Relaxed structures from a DFT study of these cases:
- an O vacancy near the interface of amorphous Al2O3 on amorphous InGa3Zn2O8
- an O vacancy with added N near the interface of amorphous Al2O3 on amorphous InGa3Zn2O8

They can include metastable forms and reference structures, such as a clean host or a free molecule. Learned potentials proposed many of the starting structures, and made any amorphous part.

A periodic cell (Al52Ga30In10NO157Zn20, charge -1), relaxed in HSE06:
270
Lattice="11 0 0 0 11 0 0 0 25.3497" pbc="T T T"
Ga 8.366 3.914 0.218
O 7.856 9.351 0.232
O 0.273 9.895 0.271
In 2.524 3.893 0.387
Zn 7.511 0.292 0.684
Zn 3.589 0.689 0.672
O 5.637 7.183 0.758
Ga 5.54 5.235 0.946
Ga 9.576 9.077 0.922
Ga 3.41 7.321 0.994
O 3.68 5.459 1.119
O 5.774 3.178 1.197
O 8.93 5.473 1.154
In 10.956 6.18 1.235
O 1.493 7.709 1.186
O 8.983 2.847 1.602
O 0.338 0.989 1.726
O 2.961 2.314 1.674
Zn 10.932 2.879 1.655
O 3.275 10.133 1.748
Zn 1.433 9.703 1.879
O 8.973 10.532 2.141
O 6.277 0.348 2.193
O 9.864 7.79 2.327
O 0.719 4.486 2.356
Ga 6.043 2.094 2.612
O 3.912 7.82 2.748
O 5.98 5.501 2.788
Zn 8.296 6.406 2.781
Ga 10.281 0.384 3.121
O 7.242 7.994 3.129
Zn 8.686 3.668 3.278
Ga 5.599 7.284 3.285
Ga 2.821 2.03 3.456
Ga 3.838 9.889 3.459
In 7.281 10.003 3.472
O 0.37 9.843 3.582
O 7.278 2.439 3.936
O 4.652 2.537 3.859
Zn 4.766 4.571 3.907
O 0.953 6.738 3.904
Ga 10.711 8.085 3.952
O 2.858 0.37 4.136
Ga 1.255 4.828 4.085
O 10.006 1.828 4.277
O 8.685 5.229 4.313
Zn 2.808 7.142 4.316
O 5.409 9.77 4.389
O 1.755 2.961 4.578
O 3.098 5.207 4.667
O 8.612 10.671 4.95
O 2.944 8.936 5.012
O 5.097 7.225 5.121
Zn 1.585 10.358 5.115
Ga 8.305 1.513 5.206
Ga 5.478 2.454 5.565
O 5.903 4.258 5.617
O 10.013 8.021 5.614
O 0.523 4.698 5.827
Zn 10.705 2.903 5.871
Ga 4.601 8.858 5.96
O 6.643 1.161 6.125
In 7.802 4.971 6.223
Zn 4.805 5.864 6.394
O 8.761 2.844 6.487
In 2.434 3.86 6.528
Zn 10.746 6.35 6.577
O 4.049 2.449 6.742
In 9.113 9.572 6.7
O 0.567 10.306 6.692
O 4.527 10.45 6.984
O 7.088 9.181 7.223
O 1.349 7.08 7.434
Ga 6.295 10.817 7.385
O 0.962 2.472 7.456
O 9.195 5.719 7.461
O 6.302 6.037 7.628
O 3.634 5.094 7.726
Zn 1.477 0.588 7.813
O 4.213 8.061 7.772
Ga 0.866 8.761 7.769
O 8.881 0.252 8.098
O 10.118 8.804 8.425
Ga 4.451 1.933 8.454
In 8.047 2.205 8.471
O 6.128 1.164 8.703
Zn 2.887 6.714 8.672
Ga 3.855 9.8 8.666
In 6.171 7.829 8.774
O 3.162 0.753 8.904
Ga 5.452 4.844 8.925
O 2.026 9.566 8.899
O 7.124 3.994 8.968
Ga 0.377 2.759 9.232
Zn 8.792 5.12 9.233
O 9.646 3.216 9.505
O 5.483 9.707 9.609
O 0.276 0.89 9.705
O 4.507 3.311 9.653
O 1.643 3.96 9.822
Ga 9.604 10.975 9.81
O 7.788 7.298 9.936
Ga 9.5 7.906 9.886
O 4.895 6.302 9.964
O 10.091 6.244 10.329
Zn 1.962 0.115 10.412
Zn 6.29 0.239 10.579
O 8.217 1.024 10.569
O 2.142 6.951 10.574
Ga 3.108 3.365 10.842
O 9.799 9.477 10.942
In 0.778 5.438 11.129
O 3.01 9.829 11.339
O 2.453 1.794 11.563
In 9.134 2.618 11.682
Zn 7.817 6.315 11.718
Ga 4.474 6.373 11.777
Ga 2.241 8.292 11.867
O 10.95 3.603 11.956
O 3.604 4.679 12.038
O 5.336 0.984 12.096
O 8.104 4.438 12.078
O 6.093 6.956 12.405
Zn 3.709 0.112 12.612
O 10.333 1.129 12.81
Ga 9.88 9.074 12.785
Ga 1.11 1.582 12.875
O 8.532 7.819 12.913
O 0.665 8.326 12.93
O 3.5 7.467 12.978
O 0.814 5.642 13.215
Ga 6.218 1.832 13.435
O 1.987 0.086 13.555
O 8.063 2.103 13.613
Ga 6.804 8.207 13.615
O 5.993 3.626 13.675
Al 0.045 4.131 13.679
Zn 4.142 4.146 13.789
Al 7.804 4.136 13.818
O 6.611 10.013 13.807
O 1.275 2.916 14.086
Al 0.803 7.05 14.206
O 9.731 10.033 14.337
Ga 9.454 0.958 14.561
N 9.53 4.357 14.645
O 7.374 5.644 14.76
Al 3.772 7.513 14.846
O 4.223 5.711 15.031
O 5.551 1.335 15.138
O 5.756 7.64 15.117
O 3.393 9.324 15.085
O 10.385 7.25 15.183
Al 2.007 10.472 15.197
O 2.126 6.807 15.28
Al 6.521 10.819 15.34
Al 9.008 6.099 15.432
O 3.34 3.421 15.501
Al 5.866 5.826 15.699
Al 9.935 8.918 15.764
O 8.114 0.367 15.914
O 10.528 1.944 15.855
Al 1.46 2.554 15.859
Al 2.615 5.142 15.913
O 8.322 8.177 15.99
O 0.638 9.638 16.044
O 2.266 0.98 16.052
Al 4.834 2.69 16.174
O 0.969 4.31 16.196
Al 9.796 3.578 16.387
O 5.838 4.129 16.511
O 5.795 9.79 16.544
Al 6.719 8.202 16.727
Al 4.118 9.364 16.732
O 8.118 2.874 16.988
O 8.987 5.207 17.015
O 4.069 7.66 16.997
O 6.656 6.388 17.249
Al 7.348 4.439 17.4
Al 8.067 1.209 17.483
O 2.915 10.195 17.598
O 4.384 1.92 17.657
O 2.75 5.328 17.659
O 1.621 2.527 17.834
Al 1.137 9.605 17.79
Al 2.74 1.017 17.92
O 10.376 3.464 18.206
Al 1.25 4.368 18.188
Al 2.951 7.002 18.172
O 6.634 0.623 18.34
O 1.486 7.955 18.259
O 10.308 9.107 18.253
O 9.455 0.819 18.509
O 6.988 8.564 18.462
O 0.979 0.203 18.618
Al 0.016 1.822 18.578
O 0.195 5.749 18.59
Al 7.339 6.848 18.941
Al 9.547 5.07 18.955
Al 10.823 7.446 18.991
O 7.564 4.778 19.125
Al 5.218 1.551 19.207
O 9.072 6.858 19.171
Al 6.486 10.072 19.372
Al 9.551 10.257 19.388
O 3.494 0.917 19.666
O 4.836 9.359 19.663
O 3.559 6.837 19.805
O 1.952 4.272 20.037
O 6.021 2.92 20.137
O 6.063 6.472 20.13
O 0.556 1.89 20.292
O 8.045 10.088 20.258
Al 1.073 0.145 20.5
Al 6.233 4.718 20.518
O 5.811 0.474 20.632
O 2.197 9.741 20.616
O 9.873 4.686 20.687
O 0.283 7.487 20.708
Al 4.999 7.844 20.661
Al 3.874 10.469 20.681
Al 3.019 5.496 20.789
O 10.516 10.35 20.824
Al 1.407 3.064 21.212
O 4.451 4.62 21.393
Al 6.646 1.838 21.47
Al 0.146 5.811 21.53
Al 1.822 8.137 21.54
O 6.318 8.601 21.675
O 1.906 6.244 21.933
O 3.681 8.212 21.909
Al 7.693 9.572 21.91
O 8.322 2.344 21.978
O 7.263 4.877 22.043
Al 8.947 4.213 22.139
O 2.775 2.449 22.235
O 1.104 0.383 22.304
O 0.53 3.992 22.396
O 4.01 10.937 22.491
Al 4.215 3.393 22.644
Al 10.716 10.172 22.612
O 9.182 9.053 22.738
O 5.705 2.459 22.847
O 9.885 6.021 22.781
O 7.197 0.088 22.883
Al 2.575 0.832 23.04
O 0.898 8.814 23.051
Al 6.65 5.768 23.447
Al 8.515 1.357 23.461
O 5.086 6.406 23.492
Al 9.333 7.464 23.543
Al 4.292 7.924 23.5
Al 5.467 10.799 23.525
O 10.021 0.483 23.886
O 9.322 3.766 23.937
O 7.664 7.102 24.042
Al 0.085 3.982 24.055
O 5.447 9.152 24.186
O 4.101 3.48 24.408
O 2.157 0.575 24.699
O 2.957 8.024 24.654
Al 5.761 2.594 24.76
O 6.692 4.579 24.832
Al 1.121 8.383 24.784
O 5.18 0.862 24.907
O 7.581 1.914 24.87
O 0.963 5.155 25.019
O 10.333 7.699 24.996
O 0.561 2.607 25.066
Al 6.649 8.177 25.062
Al 0.439 0.76 25.207

A periodic cell (Al52Ga30In10NO157Zn20, charge +2, net moment 1 μB), relaxed in HSE06:
270
Lattice="11 0 0 0 11 0 0 0 25.3497" pbc="T T T"
O 7.895 9.404 0.234
Ga 8.385 3.965 0.252
O 0.311 9.943 0.295
In 2.556 3.927 0.425
Zn 7.579 0.349 0.728
Zn 3.637 0.712 0.709
O 5.613 7.204 0.66
Ga 9.614 9.126 0.935
Ga 5.563 5.256 0.958
Ga 3.481 7.361 0.982
O 3.71 5.49 1.143
O 5.841 3.223 1.213
O 8.98 5.514 1.159
O 1.555 7.755 1.191
In 0.012 6.232 1.266
O 8.995 2.878 1.621
O 3.017 2.339 1.681
Zn 10.941 2.913 1.685
O 3.323 10.132 1.74
O 0.381 1.034 1.769
Zn 1.476 9.728 1.899
O 9.003 10.583 2.147
O 6.292 0.391 2.198
O 0.768 4.508 2.347
O 9.889 7.834 2.324
Ga 6.057 2.131 2.634
O 6.014 5.541 2.788
Zn 8.329 6.449 2.769
O 3.972 7.837 2.752
Ga 10.308 0.422 3.144
O 7.261 8.034 3.061
Zn 8.68 3.711 3.286
Ga 5.643 7.309 3.335
Ga 3.893 9.906 3.446
In 7.3 10.033 3.45
Ga 2.84 2.056 3.456
O 0.392 9.877 3.588
O 4.661 2.586 3.864
Zn 4.777 4.617 3.899
O 0.953 6.761 3.87
Ga 10.729 8.124 3.945
O 7.282 2.488 3.962
O 2.921 0.393 4.125
Ga 1.268 4.856 4.075
O 10.002 1.859 4.302
O 8.697 5.276 4.318
Zn 2.806 7.167 4.253
O 5.449 9.78 4.395
O 1.769 2.988 4.575
O 3.109 5.25 4.687
O 8.597 10.709 4.949
O 2.978 8.934 4.988
Zn 1.646 10.377 5.077
Ga 8.299 1.551 5.221
O 5.188 7.229 5.154
Ga 5.457 2.492 5.574
O 5.878 4.294 5.633
O 10.014 8.042 5.597
Zn 10.681 2.952 5.84
O 0.505 4.73 5.802
Ga 4.627 8.852 5.939
O 6.635 1.217 6.154
In 7.778 5.01 6.19
Zn 4.773 5.89 6.417
O 8.738 2.893 6.52
In 2.426 3.897 6.497
Zn 10.71 6.362 6.535
O 4.013 2.461 6.742
In 9.048 9.565 6.653
O 0.639 10.329 6.658
O 4.499 10.434 6.972
O 7.027 9.177 7.19
Ga 6.264 10.83 7.339
O 0.925 2.533 7.431
O 1.309 7.057 7.426
O 9.144 5.795 7.473
Zn 1.48 0.675 7.684
O 6.28 6.005 7.677
O 4.191 8.02 7.738
Ga 0.89 8.773 7.681
O 3.611 5.09 7.763
O 8.8 0.234 8.052
O 10.134 8.821 8.323
Ga 4.372 1.9 8.445
In 7.948 2.176 8.45
Ga 3.822 9.759 8.629
O 6.037 1.129 8.701
Zn 2.81 6.714 8.669
In 6.123 7.836 8.728
O 3.071 0.705 8.847
Ga 5.365 4.817 8.919
O 2.034 9.397 8.94
O 7.034 3.946 9.052
Zn 8.716 5.034 9.144
Ga 0.278 2.717 9.174
O 0.198 0.859 9.596
O 9.573 3.218 9.558
O 4.392 3.275 9.668
Ga 9.505 7.901 9.715
O 5.388 9.653 9.656
Ga 9.529 10.98 9.771
O 1.456 3.915 9.915
O 7.754 7.468 9.916
O 4.841 6.278 9.995
Zn 1.824 10.979 10.282
O 9.961 6.243 10.416
O 8.127 1.017 10.493
Zn 6.207 0.218 10.555
O 2.055 6.819 10.662
Ga 2.966 3.276 10.807
O 9.794 9.435 10.854
In 0.634 5.346 11.254
O 2.844 9.793 11.366
O 2.334 1.68 11.492
Zn 8.14 6.418 11.509
In 9.002 2.639 11.652
Ga 4.295 6.252 11.727
Ga 2.143 8.235 11.852
O 5.186 0.986 12.046
O 8.021 4.541 12.034
O 3.316 4.633 12.043
O 10.816 3.514 12.224
Zn 3.562 0.128 12.525
O 10.261 0.937 12.53
O 6.039 6.478 12.571
Ga 9.837 9.042 12.662
Ga 1.001 1.444 12.788
O 3.515 7.467 12.928
O 8.418 7.825 12.88
O 0.56 8.225 12.928
Al 6.82 4.958 13.193
O 7.854 1.828 13.273
Ga 6.055 1.909 13.33
O 0.518 5.561 13.377
O 5.638 3.7 13.473
O 1.894 0.018 13.595
Ga 6.71 8.158 13.566
Zn 3.742 4.034 13.788
O 6.5 9.95 13.779
Al 0.268 3.912 13.914
O 1.576 2.728 14.021
Ga 9.126 0.802 14.145
O 9.655 9.992 14.22
Al 0.631 7.028 14.265
O 7.386 5.671 14.715
Al 3.716 7.504 14.749
N 10.099 2.394 14.878
O 4.159 5.705 15.045
O 5.519 1.424 15.093
O 5.709 7.624 15.102
O 3.327 9.251 15.143
O 2.053 6.83 15.236
Al 1.996 10.469 15.235
O 10.234 7.318 15.252
Al 6.426 10.848 15.277
O 3.31 3.488 15.662
Al 5.812 5.834 15.736
Al 8.636 6.581 15.715
Al 9.909 9.052 15.722
O 8.062 0.352 15.82
O 0.771 4.292 15.792
Al 1.709 2.568 15.885
Al 2.535 5.232 15.925
O 10.779 2 16.005
O 8.241 8.344 16.02
O 2.363 0.961 16.11
O 0.571 9.722 16.083
Al 4.861 2.71 16.223
O 5.914 4.139 16.495
O 5.712 9.838 16.515
Al 10.03 3.647 16.628
O 9.085 5.136 16.627
Al 6.603 8.293 16.761
Al 4.072 9.309 16.773
O 8.328 2.832 16.96
O 6.898 6.428 17.098
O 4.182 7.606 17.108
Al 7.501 4.363 17.291
Al 8.107 1.155 17.431
O 2.892 10.159 17.634
O 4.423 1.939 17.698
O 2.627 5.34 17.656
O 1.659 2.638 17.819
Al 1.128 9.62 17.843
Al 2.793 0.99 17.984
Al 2.978 6.999 18.24
O 1.508 7.941 18.236
O 6.684 0.611 18.319
O 10.368 9.129 18.35
O 10.444 3.499 18.352
O 9.523 0.823 18.459
Al 1.355 4.368 18.523
O 6.964 8.546 18.47
O 1.039 0.27 18.639
O 0.213 5.72 18.642
Al 0.063 1.825 18.667
Al 7.389 6.84 18.92
O 7.725 4.783 18.996
Al 10.883 7.452 19.033
O 9.125 6.861 19.103
Al 5.283 1.541 19.238
Al 9.586 5.083 19.158
Al 6.508 10.064 19.436
Al 9.6 10.301 19.433
O 4.839 9.356 19.64
O 3.541 0.897 19.692
O 3.593 6.797 19.849
O 6.088 6.407 20.04
O 6.112 2.924 20.139
O 2.036 4.295 20.187
O 8.097 10.114 20.25
O 0.64 1.949 20.333
Al 1.129 0.184 20.553
O 5.875 0.472 20.625
Al 6.226 4.695 20.578
Al 5.058 7.836 20.643
O 2.187 9.742 20.602
O 0.337 7.459 20.744
Al 3.881 10.414 20.718
O 9.931 4.704 20.817
O 10.55 10.442 20.864
Al 3.093 5.542 20.95
Al 1.468 3.058 21.356
O 4.509 4.594 21.426
Al 6.716 1.814 21.505
O 6.424 8.596 21.537
Al 1.849 8.183 21.595
Al 0.213 5.837 21.686
O 3.738 8.304 21.876
Al 7.75 9.597 21.914
O 8.379 2.377 22
O 7.297 4.913 22.046
O 1.973 6.315 22.048
Al 8.95 4.216 22.224
O 1.171 0.433 22.33
O 2.846 2.455 22.303
O 0.621 4.056 22.481
O 4.057 10.954 22.493
Al 4.282 3.391 22.705
O 9.229 9.089 22.749
Al 10.753 10.231 22.661
O 7.239 0.135 22.849
O 5.763 2.457 22.861
O 9.918 6.055 22.869
Al 2.642 0.836 23.097
O 0.938 8.872 23.069
O 5.109 6.449 23.323
Al 8.571 1.399 23.495
Al 6.673 5.82 23.455
Al 4.33 7.968 23.485
Al 5.514 10.856 23.537
Al 9.36 7.515 23.593
O 10.072 0.523 23.903
O 9.358 3.768 23.974
O 7.68 7.158 24.043
Al 0.115 4.018 24.129
O 5.523 9.184 24.116
O 4.167 3.522 24.449
O 3.003 8.064 24.637
O 2.199 0.587 24.739
Al 5.81 2.616 24.796
O 6.726 4.629 24.83
Al 1.168 8.431 24.809
O 5.202 0.896 24.916
O 7.613 1.936 24.884
O 10.378 7.755 25.019
O 0.607 2.636 25.103
O 1.004 5.201 25.05
Al 6.687 8.238 25.073
Al 0.492 0.796 25.26

A periodic cell (Al52Ga30In10NO157Zn20, charge +4, net moment 1 μB), relaxed in HSE06:
270
Lattice="11 0 0 0 11 0 0 0 25.3497" pbc="T T T"
Ga 8.245 3.89 0.104
O 7.856 9.415 0.201
O 0.281 9.949 0.287
In 2.547 3.933 0.39
O 5.553 7.205 0.499
Zn 7.261 0.259 0.598
Zn 3.615 0.72 0.695
Ga 5.547 5.294 0.943
Ga 3.485 7.386 0.941
Ga 9.575 9.152 0.938
O 3.695 5.502 1.09
O 8.925 5.457 1.149
O 5.888 3.26 1.185
O 1.563 7.79 1.165
In 0.077 6.272 1.317
O 9.093 3.273 1.621
O 0.288 1.056 1.744
O 3.005 2.356 1.668
Zn 0.032 2.938 1.692
O 3.308 10.149 1.728
Zn 1.462 9.749 1.887
O 6.229 0.414 2.222
O 8.972 10.569 2.152
O 9.86 7.801 2.314
O 0.771 4.546 2.37
Ga 6.046 2.168 2.628
O 3.977 7.848 2.708
O 6.015 5.603 2.755
Zn 8.298 6.466 2.873
O 7.239 8.073 2.983
Ga 10.26 0.423 3.157
Zn 8.745 3.701 3.447
Ga 5.632 7.369 3.354
Ga 3.895 9.946 3.432
In 7.302 10.068 3.45
Ga 2.854 2.094 3.458
O 0.379 9.894 3.573
O 0.944 6.788 3.824
O 7.312 2.483 3.914
O 4.667 2.636 3.852
Zn 4.803 4.672 3.907
Ga 10.713 8.145 3.941
O 2.922 0.425 4.112
Ga 1.287 4.883 4.097
Zn 2.799 7.201 4.214
O 9.975 1.941 4.251
O 8.684 5.323 4.385
O 5.452 9.768 4.375
O 1.779 3.018 4.579
O 3.118 5.294 4.683
O 8.64 10.748 4.931
O 2.98 8.961 4.955
Zn 1.646 10.4 5.064
Ga 8.283 1.57 5.233
O 5.188 7.252 5.154
Ga 5.434 2.515 5.58
O 5.881 4.308 5.623
O 9.989 8.062 5.586
O 0.506 4.755 5.81
Zn 10.668 2.981 5.867
Ga 4.613 8.875 5.939
O 6.611 1.22 6.113
In 7.747 5.049 6.275
Zn 4.744 5.915 6.408
O 8.739 2.898 6.523
In 2.416 3.912 6.518
Zn 10.698 6.39 6.539
O 0.639 10.363 6.648
O 4.001 2.477 6.745
In 9.048 9.592 6.655
O 4.49 10.462 6.964
O 7.027 9.205 7.169
Ga 6.258 10.852 7.335
O 0.915 2.553 7.449
O 1.3 7.103 7.398
O 9.162 5.82 7.514
O 6.266 6.047 7.648
Zn 1.502 0.696 7.68
O 4.185 8.049 7.73
Ga 0.885 8.814 7.685
O 3.603 5.114 7.768
O 8.795 0.254 8.067
O 10.129 8.87 8.339
Ga 4.39 1.92 8.446
In 7.967 2.186 8.478
Zn 2.8 6.755 8.637
Ga 3.821 9.789 8.628
O 6.057 1.149 8.698
In 6.126 7.866 8.722
O 3.077 0.741 8.856
O 7.049 3.979 8.949
Ga 5.37 4.839 8.904
O 2.033 9.439 8.937
Ga 0.273 2.712 9.199
Zn 8.765 5.019 9.174
O 0.192 0.866 9.631
O 9.574 3.216 9.603
O 5.391 9.685 9.644
O 4.404 3.294 9.661
Ga 9.503 7.92 9.72
Ga 9.538 10.967 9.774
O 7.748 7.529 9.93
O 1.444 3.891 9.979
O 4.905 6.305 9.983
Zn 1.837 0.021 10.295
O 9.954 6.269 10.435
Zn 6.23 0.228 10.561
O 8.162 1.006 10.554
O 2.074 6.852 10.599
Ga 2.989 3.261 10.819
O 9.836 9.438 10.884
In 0.66 5.405 11.225
O 2.85 9.827 11.366
O 2.339 1.676 11.54
Zn 8.07 6.394 11.471
In 9 2.643 11.728
Ga 4.36 6.254 11.708
Ga 2.182 8.246 11.801
O 7.91 4.501 11.964
O 3.408 4.637 12.001
O 5.229 0.992 12.068
O 10.649 3.754 12.324
Zn 3.636 0.09 12.549
O 6.076 6.49 12.584
Ga 9.895 8.937 12.663
O 10.304 1.087 12.761
Ga 1.1 1.348 12.915
O 3.576 7.51 12.87
O 8.46 7.765 12.879
O 0.631 8.194 12.931
Al 6.803 4.94 13.202
O 0.993 5.581 13.345
O 7.87 1.836 13.389
Ga 6.058 1.912 13.382
O 5.624 3.689 13.542
Ga 6.785 8.176 13.561
O 2.024 10.979 13.701
Al 0.434 4.024 13.84
Zn 3.696 4.026 13.762
O 6.526 9.966 13.779
O 1.672 2.772 13.998
Ga 9.004 0.619 14.176
O 9.68 9.885 14.227
Al 0.825 7.015 14.279
O 7.463 5.643 14.705
Al 3.855 7.576 14.652
O 4.358 5.774 14.913
O 5.45 1.417 15.132
O 5.829 7.67 15.119
O 10.359 7.193 15.217
O 3.484 9.257 15.168
O 2.225 6.849 15.296
Al 6.317 10.816 15.302
Al 2.154 10.473 15.375
N 9.999 1.779 15.511
O 0.22 3.936 15.619
O 0.105 1.314 15.721
O 3.259 3.654 15.714
Al 5.938 5.891 15.718
Al 8.748 6.496 15.7
Al 10.032 8.945 15.718
O 7.948 0.248 15.866
Al 1.709 2.627 15.884
O 2.528 1.07 16.121
Al 3.036 5.456 16.052
O 8.389 8.242 16.065
O 0.666 9.636 16.084
Al 4.807 2.727 16.259
O 5.807 4.208 16.522
Al 9.732 3.507 16.59
O 5.746 9.774 16.582
O 8.95 5.076 16.728
Al 6.764 8.312 16.806
Al 4.131 9.204 16.864
O 8.045 2.767 16.972
O 4.159 7.487 17.143
O 6.866 6.446 17.161
Al 7.354 4.35 17.386
Al 7.966 1.076 17.47
O 2.862 10.137 17.521
O 2.697 5.347 17.73
O 4.389 2.006 17.773
O 1.547 2.718 17.77
Al 1.127 9.575 17.871
Al 2.807 0.972 17.981
O 10.193 3.364 18.297
O 1.509 7.895 18.276
O 10.375 9.074 18.339
O 6.587 0.536 18.393
O 9.489 0.756 18.363
Al 2.992 7.007 18.357
Al 1.434 4.381 18.538
O 7.055 8.553 18.528
O 1.037 0.29 18.573
O 0.199 5.616 18.569
Al 10.99 1.818 18.656
Al 7.391 6.83 18.958
Al 10.868 7.37 19.011
O 7.636 4.745 19.078
Al 9.565 4.983 19.103
O 9.131 6.774 19.084
Al 5.244 1.472 19.288
Al 9.581 10.268 19.389
O 4.768 9.282 19.57
Al 6.474 9.97 19.581
O 3.502 0.802 19.692
O 3.59 6.783 19.956
O 6.087 6.41 20.078
O 6.086 2.867 20.166
O 2.036 4.306 20.221
O 0.621 1.956 20.296
O 8.115 10.223 20.273
Al 1.121 0.187 20.502
Al 6.248 4.661 20.54
O 2.097 9.693 20.518
O 5.825 0.418 20.706
O 0.328 7.385 20.718
Al 5.049 7.798 20.686
Al 3.814 10.28 20.746
O 9.948 4.666 20.782
O 10.546 10.439 20.814
Al 3.107 5.516 21.043
Al 1.428 3.051 21.35
O 4.521 4.538 21.443
O 6.431 8.748 21.369
Al 6.727 1.773 21.497
Al 1.797 8.172 21.57
Al 0.215 5.806 21.682
O 3.707 8.475 21.837
Al 7.779 9.662 21.913
O 8.372 2.381 21.982
O 7.292 4.895 22.021
O 1.977 6.337 22.095
Al 8.943 4.211 22.177
O 1.149 0.422 22.284
O 2.805 2.438 22.282
O 0.623 4.066 22.491
O 4 10.972 22.509
Al 10.739 10.242 22.617
Al 4.275 3.305 22.666
O 9.229 9.095 22.737
O 7.272 0.167 22.882
O 5.739 2.35 22.879
O 9.907 6.039 22.853
O 5.133 6.617 23.008
O 0.9 8.87 23.046
Al 2.588 0.837 23.086
Al 6.627 5.867 23.354
Al 4.296 8.067 23.44
Al 8.593 1.445 23.494
Al 5.501 10.93 23.464
Al 9.365 7.512 23.569
O 10.076 0.545 23.882
O 9.341 3.751 23.931
O 7.666 7.167 23.986
O 5.537 9.239 24.032
Al 0.09 4.043 24.132
O 4.143 3.471 24.415
O 2.986 8.092 24.599
O 2.171 0.599 24.735
O 6.641 4.682 24.745
Al 5.768 2.622 24.786
Al 1.14 8.448 24.79
O 7.63 2.015 24.908
O 5.284 0.857 24.97
O 10.341 7.745 25.03
Al 6.667 8.259 24.992
O 0.599 2.654 25.09
O 0.971 5.218 25.071
Al 0.453 0.804 25.245
